Relaxed structures from a DFT study of these cases:
- an O vacancy with added Se near the interface of amorphous SiO2 on amorphous InGaZnO4 (model 2)
- an O vacancy near the interface of amorphous SiO2 on amorphous InGaZnO4 (model 2)

They can include metastable forms and reference structures, such as a clean host or a free molecule. Learned potentials proposed many of the starting structures, and made any amorphous part.

A periodic cell (Ga20In20O149SeSi35Zn20, charge +2), relaxed in r2SCAN:
245
Lattice="11 0 0 0 11 0 0 0 26.7144" pbc="T T T"
O 4.777 3.178 0.034
In 8.489 5.887 0.113
O 3.53 9.058 0.069
Zn 9.062 1.186 0.225
O 7.054 1.523 0.217
Zn 10.786 3.533 0.591
O 7.253 4.043 0.6
O 6.704 6.948 0.725
Zn 5.919 0.205 0.886
O 6.809 9.516 0.874
O 9.784 10.544 0.94
Ga 2.577 10.511 1.046
Zn 2.717 7.568 1.188
O 9.759 7.786 1.209
O 4.263 0.05 1.721
Zn 2.396 2.553 1.716
O 4.001 6.257 1.708
O 9.625 2.444 1.821
O 1.494 9.167 1.779
O 1.079 4.098 1.997
O 1.663 0.84 2.118
O 9.141 5.369 2.103
In 8.527 9.236 2.178
Zn 10.773 6.597 2.309
Zn 10.63 0.719 2.382
In 7.958 3.496 2.564
In 5.77 6.68 2.59
O 1.53 6.852 2.948
O 3.488 3.3 3.067
In 2.865 5.256 3.159
O 6.66 2.054 3.31
O 7.518 7.684 3.422
Ga 4.622 10.278 3.379
O 8.991 10.824 3.461
Ga 1.717 8.61 3.59
In 0.087 3.588 3.741
O 6.819 5.122 3.691
O 3.619 8.766 3.696
Ga 8.558 6.05 3.824
O 6.409 10.223 3.752
Zn 4.9 2.425 3.997
Zn 1.997 0.843 4.172
O 0.239 1.638 4.25
Ga 7.443 0.704 4.306
O 3.928 0.641 4.419
O 9.205 4.145 4.389
O 10.113 6.847 4.401
O 4.488 6.273 4.471
O 0.995 10.021 4.571
O 1.581 4.69 5.039
Zn 10.125 0.093 5.054
Zn 6.946 8.713 5.077
Ga 5.814 5.194 5.36
O 8.68 1.404 5.537
Ga 3.792 7.736 5.472
O 4.684 3.662 5.584
O 1.881 7.805 5.55
Ga 2.855 3.659 5.994
In 0.333 6.367 6.018
O 5.098 9.032 5.972
O 8.375 9.62 6.042
O 6.22 1.06 6.214
O 2.437 1.854 6.202
O 6.739 6.839 6.17
In 9.007 3.318 6.335
In 4.403 0.081 6.4
Ga 1.166 9.506 6.402
O 7.061 4.337 6.556
O 10.989 10.963 6.842
O 9.576 5.435 7.067
Zn 7.912 0.468 7.153
Ga 0.863 1.533 7.18
O 10.925 3.103 7.2
O 4.051 6.751 7.155
O 2.759 9.944 7.194
Zn 6.186 2.724 7.335
Ga 7.79 5.927 7.395
Zn 5.639 7.83 7.528
O 10.974 8.374 7.468
Ga 9.201 8.966 7.492
O 2.986 4.112 7.784
O 8.115 2.305 8.063
O 1.14 6.149 8.143
Ga 2.997 5.89 8.34
Zn 10.926 4.601 8.422
O 4.494 0.73 8.466
Zn 3.301 2.366 8.549
O 8.373 7.606 8.458
O 8.525 10.298 8.672
O 1.645 1.351 8.846
O 5.49 8.923 9.042
In 3.558 9.809 9.081
O 6.973 5.75 9.152
Ga 0.676 7.849 9.233
O 5.861 3.093 9.266
O 2.605 7.834 9.583
Ga 8.622 2.772 9.748
Zn 10.032 10.778 9.84
O 10.092 1.689 9.933
O 9.345 4.556 9.886
Ga 8.659 6.42 9.94
Ga 5.719 4.734 10.021
In 7.249 9.232 10.045
O 0.56 9.615 10.049
O 3.915 5.516 10.116
Ga 0.822 2.198 10.213
O 1.139 4.051 10.325
In 5.177 1.391 10.384
O 10.486 6.946 10.368
O 3.556 2.658 10.491
O 3.534 10.79 10.941
Ga 2.85 4.205 11.149
Zn 10.806 5.137 11.176
Ga 3.345 7.263 11.207
O 7.754 2.29 11.325
O 7.86 7.474 11.327
O 6.206 10.759 11.267
O 8.872 10.045 11.393
In 1.56 10.426 11.704
O 1.058 1.419 11.814
O 5.041 7.833 11.756
O 6.173 4.813 11.854
O 2.325 6.093 12.26
O 2.656 8.731 12.39
In 4.574 9.758 12.449
In 7.78 0.533 12.473
In 6.391 6.642 12.747
Zn 7.176 3.466 12.767
In 9.175 8.488 12.767
O 2.898 3.624 12.877
Se 10.201 5.596 13.364
Zn 1.484 7.535 13.387
O 6.319 1.853 13.502
O 0.111 8.946 13.537
In 1.532 2.208 13.684
O 1.664 0.056 13.866
O 8.831 4.41 13.908
O 7.849 7.389 14.082
O 8.37 10.303 14.061
O 5.312 10.526 14.13
In 3.064 5.171 14.214
O 10.579 2.453 14.252
O 5.008 6.215 14.39
Si 5.403 1.05 14.613
Si 0.724 10.042 14.678
O 3.892 1.669 14.815
Si 9.61 3.39 15.07
O 2 6.753 15.127
O 2.228 3.582 15.347
O 10.529 10.759 15.447
Si 8.995 10.287 15.574
O 8.299 2.635 15.661
Si 8.002 7.467 15.728
Si 5.052 7.056 15.823
O 4.008 8.28 15.766
O 1.567 9.225 15.754
Si 3.329 2.614 16.033
O 8.93 8.738 16.045
O 6.098 1.212 16.057
O 10.331 4.301 16.206
O 6.484 7.62 16.237
Si 2.458 7.963 16.156
O 8.657 6.191 16.424
O 4.601 3.48 16.498
O 8.351 0.208 16.709
Si 7.537 1.593 16.665
O 4.471 6.017 16.906
O 2.564 1.761 17.131
Si 9.672 5.294 17.324
Si 4.893 4.621 17.599
O 2.304 7.711 17.713
O 6.449 4.66 17.947
O 7.402 2.215 18.135
O 10.643 6.239 18.199
O 0.494 0.709 18.331
O 8.936 4.355 18.398
Si 1.812 1.66 18.554
Si 7.51 3.715 18.74
O 3.986 4.325 18.875
O 1.347 3.092 19.158
Si 2.559 7.828 19.309
O 9.845 9.659 19.314
O 2.889 0.94 19.524
Si 10.774 10.977 19.592
O 3.085 9.287 19.739
Si 10.871 6.48 19.815
O 3.671 6.769 19.754
O 1.172 7.413 20.007
Si 3.829 5.241 20.218
O 7.246 3.716 20.306
O 9.846 1.064 20.37
O 0.066 5.011 20.49
O 9.676 7.338 20.51
Si 2.594 10.652 20.465
Si 1.204 3.852 20.596
O 0.991 10.553 20.587
Si 9.266 8.902 20.675
O 2.574 4.621 20.997
O 7.673 8.984 21.008
O 5.175 5.218 21.055
Si 6.428 4.351 21.549
O 0.959 2.704 21.708
Si 9.356 0.532 21.832
O 7.737 0.492 21.907
O 9.822 9.925 21.868
O 3.255 10.921 21.894
Si 7.179 9.978 22.227
O 5.834 3.084 22.344
O 5.583 9.885 22.271
O 7.331 5.365 22.372
O 10.02 1.46 22.969
Si 4.371 10.645 23.015
Si 0.457 2.201 23.157
O 9.655 4.999 23.404
O 8.787 7.394 23.357
Si 8.284 5.857 23.568
O 4.964 0.991 23.695
O 7.784 9.707 23.714
Si 5.326 2.558 23.754
O 1.391 1.183 24.026
O 0.498 3.455 24.161
O 3.723 9.758 24.189
O 3.959 3.312 24.252
O 0.997 5.969 24.273
Si 8.853 8.665 24.359
Si 10.821 4.87 24.481
O 6.492 2.893 24.837
O 3.299 7.233 24.838
O 10.299 9.173 24.787
O 7.62 5.639 24.993
Si 3.996 8.626 25.298
Si 2.086 6.324 25.409
O 5.601 8.413 25.394
Si 1.214 1.254 25.646
Si 3.478 3.493 25.776
O 8.169 8.199 25.787
O 2.737 4.909 25.989
O 10.287 4.903 26.036
O 10.809 1.847 26.191
O 1.519 10.784 26.243
O 2.405 2.312 26.284
Si 6.402 2.978 26.451
Si 6.731 8.283 26.514
O 1.329 7.143 26.585
In 0.032 9.034 26.702

A periodic cell (Ga20In20O149SeSi35Zn20, charge +2), relaxed in r2SCAN:
245
Lattice="11 0 0 0 11 0 0 0 26.7144" pbc="T T T"
O 4.781 3.062 0.026
In 8.381 5.701 0.026
In 0.033 9.071 0.033
O 1.358 6.966 0.053
O 3.579 9.078 0.14
Zn 9.016 1.119 0.234
O 7.023 1.387 0.212
Zn 10.722 3.413 0.559
O 7.256 3.913 0.567
O 6.741 6.863 0.701
O 6.901 9.436 0.892
Zn 5.934 0.075 0.997
O 9.797 10.541 0.989
Ga 2.574 10.54 1.093
Zn 2.796 7.638 1.276
O 9.88 7.793 1.266
Zn 2.351 2.608 1.699
Zn 0.062 6.294 1.665
O 4.032 6.276 1.739
O 4.254 0.041 1.793
O 9.56 2.392 1.79
O 1.506 9.164 1.797
O 0.988 4.165 1.915
O 1.639 0.881 2.115
O 9.168 5.353 2.05
In 8.62 9.191 2.239
Zn 10.588 0.743 2.44
In 7.978 3.502 2.618
In 5.833 6.673 2.588
O 1.428 6.785 2.995
O 3.409 3.336 3.09
In 2.912 5.33 3.247
O 6.642 2.076 3.349
O 7.553 7.69 3.414
Ga 4.577 10.249 3.463
O 8.973 10.826 3.515
Ga 1.583 8.549 3.62
O 6.883 5.138 3.669
O 3.521 8.752 3.706
O 6.384 10.221 3.741
In 0.166 3.64 3.758
Ga 8.702 6.099 3.772
Zn 4.851 2.426 3.973
Zn 1.959 0.824 4.183
O 0.227 1.675 4.252
O 3.886 0.65 4.448
Ga 7.402 0.705 4.351
O 9.292 4.169 4.413
O 4.533 6.299 4.451
O 0.935 10.018 4.587
O 9.93 6.973 4.777
Zn 10.112 0.124 5.118
O 1.595 4.683 5.095
Zn 6.957 8.71 5.079
Ga 5.86 5.209 5.329
Ga 3.755 7.766 5.441
O 8.66 1.412 5.583
O 4.684 3.68 5.595
O 1.828 7.803 5.573
O 5.061 9.068 5.938
Ga 2.857 3.623 6.043
In 0.299 6.345 6.144
O 8.344 9.623 6.098
O 6.186 1.026 6.202
O 6.726 6.844 6.196
O 2.443 1.821 6.254
In 9.088 3.304 6.389
Ga 1.146 9.509 6.428
In 4.329 0.126 6.463
O 7.127 4.326 6.456
O 0.014 10.994 6.897
O 4.01 6.749 7.058
Zn 7.859 0.431 7.188
Zn 6.149 2.761 7.207
Ga 0.932 1.519 7.315
O 9.614 5.318 7.293
O 2.727 9.952 7.256
O 10.925 3.045 7.438
Ga 7.822 5.899 7.36
Zn 5.58 7.844 7.484
O 10.967 8.397 7.543
Ga 9.155 8.906 7.534
O 2.85 4.103 7.819
O 8.027 2.299 8.064
O 1.154 6.176 8.238
Ga 3.017 5.895 8.285
O 8.405 7.498 8.49
O 4.47 0.718 8.564
Zn 0.028 4.562 8.683
O 8.447 10.225 8.712
Zn 3.372 2.51 8.778
O 1.717 1.374 8.999
O 5.488 3.122 9.021
O 7.047 5.527 9.09
O 5.433 8.842 9.053
Ga 0.773 7.9 9.245
In 3.559 9.867 9.165
Ga 8.518 2.706 9.739
O 2.634 7.947 9.652
Ga 5.602 4.717 9.907
O 4.018 5.711 9.867
Ga 8.594 6.234 9.946
Zn 9.94 10.711 9.883
O 9.971 1.635 10.1
In 7.159 9.107 10.115
O 9.255 4.402 10.225
O 0.443 9.533 10.196
Ga 0.75 2.058 10.349
O 10.551 6.78 10.319
In 5.216 1.431 10.446
O 0.964 3.906 10.657
O 3.628 2.805 10.778
O 7.348 2.204 11.124
Ga 3.669 7.208 11.092
O 3.494 10.816 11.06
O 7.932 7.38 11.274
O 6.124 10.68 11.291
O 8.751 10.053 11.385
Ga 2.686 4.168 11.5
O 5.944 4.829 11.744
O 5.279 7.872 11.811
In 1.576 10.287 11.822
Zn 10.303 4.095 11.878
O 0.84 1.23 11.963
Se 10.68 6.495 12.125
O 2.934 5.912 12.242
In 7.653 0.539 12.441
O 2.781 8.592 12.369
In 4.587 9.737 12.553
Zn 6.852 3.439 12.684
In 6.617 6.502 12.769
In 9.269 8.652 12.787
Zn 1.602 7.396 13.237
O 2.495 3.64 13.266
O 6.197 1.799 13.458
O 0.265 9.155 13.478
O 10.266 3.19 13.592
In 1.179 2.088 13.821
O 8.046 4.517 13.751
O 1.953 0.041 13.994
O 8.085 7.418 14.035
O 8.483 10.443 14.011
In 3.368 5.189 14.279
O 5.241 10.554 14.264
O 5.207 6.319 14.446
Si 5.371 1.088 14.696
Si 9.159 3.781 14.689
Si 0.883 10.087 14.707
O 3.952 1.833 14.962
O 2.051 6.686 15.027
O 10.691 10.992 15.324
O 8.482 2.545 15.512
Si 9.181 10.414 15.483
Si 8.056 7.731 15.647
O 1.573 2.818 15.666
O 3.956 8.334 15.653
O 9.915 4.73 15.794
Si 5.205 7.323 15.77
O 6.534 8.206 15.917
O 9.21 8.839 15.874
O 1.453 9.125 15.852
O 6.194 1.331 16.063
Si 3.081 2.599 16.095
Si 2.452 7.896 16.086
O 3.87 4.114 16.195
Si 7.689 1.602 16.585
O 8.325 6.518 16.638
O 8.45 0.189 16.651
O 4.957 6.343 17.025
Si 9.444 5.476 17.177
Si 4.778 4.799 17.432
O 3.11 1.901 17.524
O 6.221 4.124 17.533
O 2.437 7.488 17.62
O 7.684 2.122 18.1
O 10.568 6.24 18.057
O 8.728 4.483 18.209
O 0.73 0.763 18.367
Si 7.406 3.64 18.55
Si 2.024 1.733 18.716
O 3.978 4.614 18.795
O 1.439 3.158 19.199
Si 2.562 7.864 19.197
O 9.91 9.743 19.237
O 2.993 9.393 19.458
Si 10.871 0.035 19.558
Si 10.842 6.514 19.662
O 2.95 1.035 19.842
O 1.139 7.459 19.819
O 3.686 6.961 19.888
O 7.043 3.763 20.09
Si 3.843 5.401 20.222
O 9.924 1.11 20.338
O 0.065 5.074 20.392
O 9.673 7.389 20.378
Si 2.601 10.595 20.485
Si 1.229 3.956 20.599
Si 9.308 8.96 20.578
O 1.002 10.538 20.617
O 7.721 9.026 20.945
O 2.587 4.752 20.981
O 5.169 5.301 21.086
Si 6.431 4.384 21.452
O 0.98 2.839 21.745
Si 9.412 0.557 21.789
O 9.856 9.946 21.807
O 7.793 0.501 21.905
O 3.26 10.539 21.925
O 7.487 5.322 22.186
Si 7.27 9.969 22.22
O 5.891 3.144 22.322
O 5.681 9.813 22.322
O 10.066 1.486 22.934
Si 4.429 10.545 23.015
Si 0.492 2.232 23.158
O 8.842 7.35 23.315
O 9.734 4.972 23.387
O 4.935 0.996 23.505
Si 8.338 5.808 23.467
Si 5.347 2.535 23.688
O 7.894 9.678 23.7
O 1.411 1.172 24.003
O 3.986 3.274 24.233
O 0.54 3.437 24.23
Si 8.921 8.598 24.347
O 3.833 9.778 24.294
O 1.03 5.962 24.372
Si 10.854 4.856 24.51
O 6.495 2.762 24.82
O 10.366 9.092 24.804
O 7.599 5.544 24.852
O 3.275 7.253 24.957
O 5.638 8.35 25.445
Si 4.044 8.62 25.38
Si 2.129 6.261 25.515
Si 1.214 1.212 25.625
Si 3.504 3.416 25.76
O 8.219 8.095 25.758
O 2.816 4.849 26.011
O 10.272 4.875 26.055
O 10.786 1.765 26.158
O 1.542 10.753 26.245
O 2.39 2.279 26.27
Si 6.395 2.835 26.436
Si 6.806 8.222 26.523

A periodic cell (Ga20In20O149SeSi35Zn20, charge +3, net moment 1 μB), relaxed in r2SCAN:
245
Lattice="11 0 0 0 11 0 0 0 26.7144" pbc="T T T"
In 8.402 5.793 0.047
In 0.041 9.044 0.035
O 4.734 3.174 0.058
O 3.532 9.075 0.094
Zn 9.027 1.235 0.227
O 7.012 1.501 0.243
Zn 10.773 3.546 0.586
O 7.216 4.008 0.604
O 6.691 6.919 0.728
Zn 5.878 0.154 0.86
O 6.819 9.497 0.868
O 9.77 10.619 1.032
Ga 2.573 10.518 1.07
Zn 2.707 7.581 1.199
O 9.771 7.902 1.303
Zn 2.366 2.555 1.714
O 3.972 6.242 1.697
O 4.249 0.065 1.762
O 9.601 2.46 1.821
O 1.496 9.182 1.809
O 1.061 4.098 2
O 9.118 5.399 2.069
O 1.636 0.845 2.164
In 8.468 9.25 2.245
Zn 10.749 6.617 2.307
Zn 10.591 0.746 2.457
In 7.937 3.498 2.576
In 5.741 6.669 2.577
O 1.508 6.862 2.963
O 3.423 3.28 3.116
In 2.828 5.256 3.145
O 6.653 2.083 3.392
O 7.483 7.681 3.431
Ga 4.636 10.272 3.412
O 9.027 10.865 3.49
Ga 1.711 8.619 3.617
O 6.804 5.123 3.667
O 3.627 8.756 3.692
O 6.448 10.233 3.748
In 0.078 3.608 3.753
Ga 8.54 6.054 3.805
Zn 4.859 2.408 3.988
Zn 1.98 0.857 4.247
O 0.16 1.614 4.185
Ga 7.378 0.739 4.429
O 9.188 4.134 4.385
O 4.465 6.245 4.448
O 10.093 6.831 4.408
O 3.938 0.617 4.471
O 0.983 10.034 4.608
O 1.557 4.688 5.042
Zn 6.959 8.698 5.102
Zn 10.079 0.019 5.161
Ga 5.8 5.204 5.338
Ga 3.796 7.715 5.457
O 8.688 1.385 5.627
O 4.686 3.632 5.625
O 1.891 7.823 5.555
Ga 2.83 3.647 5.995
In 0.324 6.389 6.029
O 5.101 9.022 5.955
O 8.465 9.604 5.977
O 2.336 1.859 6.112
O 6.237 1.011 6.206
O 6.72 6.845 6.151
In 9.001 3.338 6.361
Ga 1.186 9.519 6.44
In 4.418 0.03 6.457
O 7.068 4.348 6.487
O 0.023 10.995 6.892
O 9.571 5.43 7.083
O 4.073 6.705 7.111
Zn 6.081 2.778 7.181
Zn 7.902 0.522 7.273
Ga 0.883 1.567 7.255
O 10.868 3.088 7.297
O 2.766 9.961 7.26
Ga 7.782 5.934 7.367
Zn 5.613 7.831 7.536
O 10.97 8.384 7.453
Ga 9.182 8.951 7.498
O 2.931 4.08 7.781
O 7.954 2.383 8.114
O 1.165 6.157 8.095
Ga 3.007 5.874 8.312
O 8.317 7.591 8.423
O 4.527 0.733 8.528
Zn 10.935 4.641 8.469
Zn 3.408 2.429 8.669
O 8.503 10.278 8.67
O 1.718 1.474 8.899
O 5.486 8.945 9.024
O 5.542 3.157 9.072
O 7.032 5.625 9.117
Ga 0.717 7.875 9.218
In 3.546 9.843 9.176
O 2.634 7.848 9.588
Ga 8.598 2.774 9.782
Ga 8.675 6.374 9.909
Zn 10.025 10.721 9.882
O 10.035 1.659 9.95
O 9.38 4.506 9.965
Ga 5.678 4.758 9.998
O 3.92 5.549 10.025
O 0.616 9.632 10.034
In 7.234 9.139 10.098
Ga 0.753 2.21 10.248
O 10.497 6.899 10.213
In 5.38 1.331 10.422
O 1.171 4.044 10.397
O 3.882 2.829 10.612
O 3.566 10.819 11.034
O 7.441 2.174 11.143
Ga 2.855 4.336 11.247
Zn 10.83 5.189 11.236
Ga 3.45 7.28 11.196
O 7.896 7.397 11.288
O 6.229 10.63 11.333
O 8.886 9.992 11.377
O 1.054 1.363 11.792
O 6.084 4.768 11.805
O 5.142 7.833 11.761
In 1.567 10.37 11.795
O 2.567 6.019 12.248
O 2.703 8.662 12.406
In 7.787 0.47 12.508
In 4.595 9.725 12.551
In 9.302 8.411 12.736
Zn 7.083 3.412 12.793
In 6.457 6.552 12.773
O 2.89 3.535 12.889
Se 10.456 5.951 13.375
Zn 1.48 7.468 13.384
O 0.243 9.153 13.395
O 6.329 1.748 13.514
In 1.333 2.241 13.662
O 10.351 2.63 13.939
O 8.336 4.312 13.929
O 1.763 0.158 13.958
O 7.942 7.311 14.025
O 8.442 10.217 14.016
O 5.302 10.495 14.243
In 3.186 5.067 14.291
O 5.074 6.253 14.439
Si 5.412 1.029 14.694
Si 0.788 10.108 14.678
O 3.939 1.712 14.857
Si 9.36 3.441 14.905
O 2.116 6.692 15.103
O 2.02 3.462 15.275
O 10.565 10.82 15.427
Si 9.071 10.208 15.527
O 8.397 2.405 15.712
Si 8.055 7.484 15.664
O 4.022 8.328 15.746
O 1.534 9.149 15.713
Si 5.169 7.2 15.813
O 9.17 8.628 15.896
Si 3.239 2.655 15.976
O 10.123 4.363 16.034
O 6.56 7.958 16.033
O 6.085 1.263 16.144
Si 2.495 7.935 16.121
O 4.31 3.879 16.211
O 8.436 6.207 16.537
Si 7.591 1.431 16.712
O 8.265 10.966 16.669
O 4.88 6.23 17.059
O 2.684 1.848 17.216
Si 9.545 5.257 17.268
Si 4.899 4.69 17.509
O 2.363 7.63 17.668
O 6.371 4.207 17.84
O 10.559 6.174 18.143
O 7.592 1.962 18.227
O 0.534 0.726 18.327
O 8.88 4.274 18.35
Si 1.841 1.692 18.584
Si 7.53 3.499 18.728
O 3.895 4.45 18.727
O 1.327 3.108 19.169
Si 2.539 7.834 19.267
O 9.839 9.687 19.298
O 2.891 0.975 19.582
Si 10.78 10.998 19.577
Si 10.83 6.476 19.74
O 3.039 9.315 19.652
O 3.637 6.821 19.833
O 1.114 7.442 19.893
Si 3.825 5.263 20.145
O 7.269 3.602 20.297
O 9.852 1.073 20.375
O 0.083 5.045 20.481
O 9.648 7.341 20.46
Si 2.577 10.644 20.454
Si 1.211 3.881 20.597
Si 9.262 8.909 20.646
O 0.977 10.561 20.59
O 5.229 5.178 20.878
O 2.615 4.602 20.968
O 7.671 8.988 21.006
Si 6.447 4.334 21.478
O 0.962 2.749 21.731
Si 9.368 0.525 21.831
O 7.749 0.486 21.944
O 9.818 9.914 21.864
O 3.232 10.841 21.898
Si 7.186 9.97 22.232
O 7.351 5.381 22.276
O 5.59 9.88 22.293
O 5.806 3.149 22.36
O 10.036 1.45 22.974
Si 4.364 10.636 23.01
Si 0.461 2.209 23.16
O 9.635 4.952 23.392
O 8.841 7.362 23.378
Si 8.273 5.833 23.511
O 4.921 1.014 23.652
Si 5.289 2.575 23.741
O 7.772 9.662 23.729
O 1.388 1.186 24.045
O 0.498 3.449 24.194
O 3.736 9.779 24.224
O 3.925 3.321 24.269
O 0.957 5.983 24.297
Si 8.848 8.638 24.372
Si 10.798 4.861 24.476
O 6.448 2.861 24.852
O 7.555 5.602 24.916
O 3.264 7.249 24.873
O 10.262 9.215 24.856
Si 3.989 8.633 25.316
Si 2.051 6.332 25.429
O 5.591 8.393 25.416
Si 1.187 1.256 25.656
Si 3.442 3.499 25.787
O 8.173 8.127 25.797
O 2.697 4.913 26.01
O 10.241 4.898 26.031
O 10.779 1.845 26.205
O 2.371 2.316 26.314
O 1.488 10.793 26.284
Si 6.351 2.946 26.458
Si 6.734 8.252 26.516
O 1.298 7.15 26.617

A periodic cell (Ga20In20O149SeSi35Zn20, charge +3, net moment 1 μB), relaxed in r2SCAN:
245
Lattice="11 0 0 0 11 0 0 0 26.7144" pbc="T T T"
O 4.725 3.198 -0.001
In 8.387 5.81 0.085
In 0.013 9.021 0.059
Zn 9.01 1.206 0.211
O 6.987 1.495 0.167
O 3.514 9.012 0.163
Zn 10.739 3.534 0.571
O 7.213 3.988 0.572
O 6.682 6.918 0.766
Zn 5.865 0.183 0.864
O 6.747 9.488 0.903
O 9.714 10.577 1.026
Ga 2.556 10.484 1.08
Zn 2.672 7.511 1.214
O 9.731 7.836 1.289
Zn 2.357 2.52 1.676
O 3.945 6.17 1.696
O 4.24 0.038 1.763
O 9.584 2.413 1.809
O 1.448 9.159 1.815
O 1.046 4.06 1.978
O 9.101 5.34 2.074
O 1.624 0.816 2.151
In 8.419 9.176 2.244
Zn 10.719 6.575 2.321
Zn 10.582 0.693 2.446
In 7.907 3.434 2.549
In 5.705 6.614 2.591
O 1.493 6.813 2.948
O 3.405 3.218 3.096
In 2.809 5.192 3.158
O 6.629 1.993 3.351
Ga 4.633 10.204 3.392
O 7.458 7.609 3.454
O 9.047 10.767 3.48
O 6.775 5.043 3.639
Ga 1.695 8.567 3.609
In 0.057 3.531 3.715
O 3.611 8.694 3.683
O 6.444 10.149 3.746
Ga 8.512 5.973 3.802
Zn 4.837 2.342 3.964
Zn 1.972 0.796 4.23
O 0.159 1.554 4.199
O 3.933 0.547 4.45
Ga 7.33 0.665 4.429
O 9.167 4.041 4.351
O 4.455 6.177 4.443
O 10.064 6.772 4.386
O 0.978 9.965 4.622
O 1.538 4.598 5.039
Zn 6.946 8.627 5.125
Zn 10.102 10.948 5.146
Ga 5.786 5.099 5.319
Ga 3.782 7.645 5.455
O 1.872 7.733 5.542
O 8.675 1.248 5.588
O 4.652 3.561 5.606
Ga 2.802 3.527 5.997
In 0.307 6.32 5.994
O 5.088 8.941 5.966
O 6.714 6.721 6.14
O 8.425 9.528 6.055
O 6.231 0.917 6.184
O 2.37 1.715 6.154
In 9.028 3.181 6.306
O 7.108 4.22 6.408
In 4.369 10.988 6.45
Ga 1.181 9.417 6.451
O -0.001 10.872 6.904
O 9.637 5.266 6.969
O 4.02 6.619 7.094
Zn 6.133 2.675 7.156
Zn 7.889 0.36 7.266
Ga 0.925 1.397 7.316
O 10.886 2.894 7.251
Ga 7.847 5.796 7.287
O 2.758 9.855 7.265
Zn 5.616 7.686 7.503
O 10.985 8.267 7.459
Ga 9.195 8.859 7.551
O 2.784 3.976 7.778
O 8.069 2.223 8.084
O 1.128 6.064 8.22
Zn 0.012 4.456 8.301
Ga 2.989 5.755 8.306
O 8.462 7.366 8.344
O 4.54 0.591 8.524
Zn 3.388 2.389 8.756
O 8.436 10.113 8.759
O 5.472 3.102 8.911
O 1.722 1.304 8.968
O 7.14 5.429 9.039
O 5.502 8.726 9.033
Ga 0.731 7.771 9.239
In 3.63 9.719 9.157
Ga 8.683 2.686 9.736
O 2.625 7.806 9.669
O 9.529 4.423 9.836
Ga 5.686 4.667 9.839
Ga 8.728 6.217 9.831
O 3.972 5.506 9.914
O 0.429 9.491 10.042
Zn 9.881 10.653 9.991
O 10.085 1.57 10.137
In 5.445 1.393 10.307
In 7.098 9.033 10.261
Ga 0.87 1.983 10.427
O 10.523 6.913 10.44
O 1.374 3.776 10.606
O 3.741 2.487 10.718
Zn 0.039 5.036 10.995
O 7.429 2.222 11.073
O 3.505 10.529 11.064
Ga 3.657 7.105 11.159
O 7.95 7.199 11.21
O 6.158 10.679 11.316
Ga 3.1 4.045 11.415
O 8.751 9.852 11.521
O 5.889 4.777 11.676
In 1.585 9.99 11.683
O 5.317 7.853 11.778
O 1.053 1.039 11.976
O 2.972 5.744 12.294
In 9.523 8.118 12.396
O 2.778 8.315 12.439
In 7.699 0.512 12.47
Zn 6.813 3.418 12.673
In 4.544 9.661 12.68
In 6.644 6.451 12.783
O 3.244 3.33 13.155
Se 10.741 5.667 13.179
O 0.29 8.973 13.269
O 6.205 1.835 13.515
Zn 1.75 7.056 13.457
In 2.031 1.691 13.634
O 7.776 4.809 13.69
O 9.084 0.921 13.836
O 8.135 7.589 13.939
O 2.306 10.564 13.856
O 10.3 4.084 13.952
O 5.575 10.495 14.227
In 3.563 4.975 14.299
O 5.222 6.316 14.398
Si 1.027 9.803 14.528
Si 5.617 1.009 14.801
Si 8.883 4.351 14.798
O 0.098 10.942 15.145
Si 9.486 0.121 15.159
O 4.112 1.522 15.228
O 8.746 9.686 15.167
O 2.29 6.36 15.26
O 1.792 2.703 15.367
Si 8.065 8.267 15.436
O 8.244 3.069 15.476
Si 5.239 7.281 15.739
O 3.963 8.274 15.717
O 1.374 8.73 15.662
O 6.495 8.247 15.797
O 9.422 5.343 15.941
O 6.543 1.237 16.122
Si 3.162 2.485 16.15
O 3.967 3.973 16.219
Si 2.51 7.709 16.18
O 9.123 0.857 16.54
Si 7.939 1.941 16.59
O 8.758 7.602 16.729
O 5.111 6.232 16.965
Si 9.153 6.147 17.321
Si 4.647 4.789 17.514
O 2.933 1.95 17.613
O 2.462 7.574 17.756
O 8.014 2.61 18.048
O 5.866 3.906 18.012
O 8.009 5.342 18.129
O 10.412 6.326 18.301
O 0.6 0.817 18.461
Si 7.355 3.954 18.654
O 3.56 4.914 18.666
Si 1.868 1.804 18.818
O 1.295 3.241 19.272
Si 2.511 7.967 19.337
O 9.789 9.785 19.358
Si 10.745 0.086 19.648
O 2.928 9.502 19.577
Si 10.784 6.616 19.866
O 1.068 7.583 19.92
O 2.806 1.138 19.954
O 3.594 7.071 20.11
Si 3.737 5.475 20.197
O 7.371 3.885 20.253
O 9.801 1.167 20.422
O 0.061 5.182 20.581
O 9.623 7.467 20.614
Si 2.479 10.69 20.594
Si 1.188 4.016 20.695
O 5.212 5.229 20.724
Si 9.211 9.029 20.72
O 0.881 10.593 20.706
O 7.616 9.092 21.046
O 2.599 4.737 21.059
Si 6.438 4.483 21.439
O 0.921 2.866 21.8
Si 9.294 0.639 21.879
O 9.738 10.031 21.94
O 7.674 0.584 21.997
O 3.115 10.643 22.048
O 5.811 3.268 22.292
O 7.247 5.546 22.314
Si 7.141 10.053 22.291
O 5.551 9.908 22.358
O 9.966 1.562 23.017
Si 4.331 10.664 23.08
Si 0.409 2.281 23.206
O 9.556 5.007 23.416
O 8.805 7.442 23.425
O 4.862 1.122 23.519
Si 8.212 5.923 23.55
Si 5.275 2.664 23.663
O 7.731 9.747 23.785
O 1.346 1.227 24.038
O 3.916 3.402 24.217
O 0.442 3.502 24.253
O 0.891 6.033 24.279
Si 8.807 8.715 24.421
O 3.811 9.923 24.413
Si 10.732 4.914 24.492
O 6.435 2.896 24.787
O 3.185 7.333 24.815
O 10.227 9.286 24.895
O 7.509 5.676 24.957
Si 2.011 6.372 25.391
O 5.553 8.316 25.441
Si 3.968 8.645 25.368
Si 1.185 1.254 25.656
Si 3.427 3.539 25.741
O 8.139 8.193 25.838
O 2.684 4.958 25.952
O 10.207 4.932 26.054
O 10.773 1.825 26.214
O 2.365 2.345 26.276
O 1.505 10.791 26.274
Si 6.34 2.956 26.397
Si 6.693 8.247 26.547
O 1.269 7.155 26.605
